Relaxed crystal structures

Mg7SiN6 (Ibam), relaxed in HSE06:
{"group": "Ibam", "cell": {"a": 5.441, "b": 10.189, "c": 11.373}, "sites": [["Mg", "4a", 0, 0, 0.25], ["Mg", "8j", 0.2173, 0.0428, 0], ["Mg", "16k", 0.1057, 0.2712, 0.1202], ["Si", "4b", 0.5, 0, 0.25], ["N", "8j", 0.1292, 0.8449, 0], ["N", "16k", 0.1938, 0.3945, 0.3277]]}

Sr2CaBN3 (P4/mmm), relaxed in HSE06:
{"group": "P4/mmm", "cell": {"a": 3.705, "c": 8.442}, "sites": [["Sr", "2g", 0, 0, 0.2831], ["Ca", "1c", 0.5, 0.5, 0], ["B", "1d", 0.5, 0.5, 0.5], ["N", "1a", 0, 0, 0], ["N", "2h", 0.5, 0.5, 0.3409]]}

Mg3BN3 (P63/mmc), relaxed in HSE06:
{"group": "P6_3/mmc", "cell": {"a": 3.534, "c": 16.019}, "sites": [["Mg", "2b", 0, 0, 0.25], ["Mg", "4f", "1/3", "2/3", 0.1229], ["B", "2a", 0, 0, 0], ["N", "2c", "1/3", "2/3", 0.25], ["N", "4e", 0, 0, 0.0834]]}

Mg3BN3 (P63cm), relaxed in HSE06:
{"group": "P6_3cm", "cell": {"a": 6.119, "c": 16.02}, "sites": [["Mg", "2a", 0, 0, 0.27], ["Mg", "4b", "1/3", "2/3", 0.254], ["Mg", "6c", 0.3433, 0, 0.3867], ["Mg", "6c", 0.3239, 0, 0.1327], ["B", "2a", 0, 0, 0.5027], ["B", "4b", "1/3", "2/3", 0.0135], ["N", "6c", 0.3332, 0, 0.2597], ["N", "2a", 0, 0, 0.0862], ["N", "2a", 0, 0, 0.4194], ["N", "4b", "1/3", "2/3", 0.0969], ["N", "4b", "1/3", "2/3", 0.4301]]}

Ba3GaN3 (P63/m), relaxed in HSE06:
{"group": "P6_3/m", "cell": {"a": 8.034, "c": 5.731}, "sites": [["Ba", "6h", 0.3613, 0.0653, 0.25], ["Ga", "2c", "1/3", "2/3", 0.25], ["N", "6h", 0.1096, 0.6915, 0.25]]}

Ca3BN3 (P4/mmm), relaxed in HSE06:
{"group": "P4/mmm", "cell": {"a": 3.545, "c": 8.17}, "sites": [["Ca", "1a", 0, 0, 0], ["Ca", "2h", 0.5, 0.5, 0.2754], ["B", "1b", 0, 0, 0.5], ["N", "1c", 0.5, 0.5, 0], ["N", "2g", 0, 0, 0.3357]]}

Mg2ZnBN3 (P63/mmc), relaxed in HSE06:
{"group": "P6_3/mmc", "cell": {"a": 3.452, "c": 16.448}, "sites": [["Mg", "4f", "1/3", "2/3", 0.1228], ["Zn", "2b", 0, 0, 0.25], ["B", "2a", 0, 0, 0], ["N", "2c", "1/3", "2/3", 0.25], ["N", "4e", 0, 0, 0.0811]]}
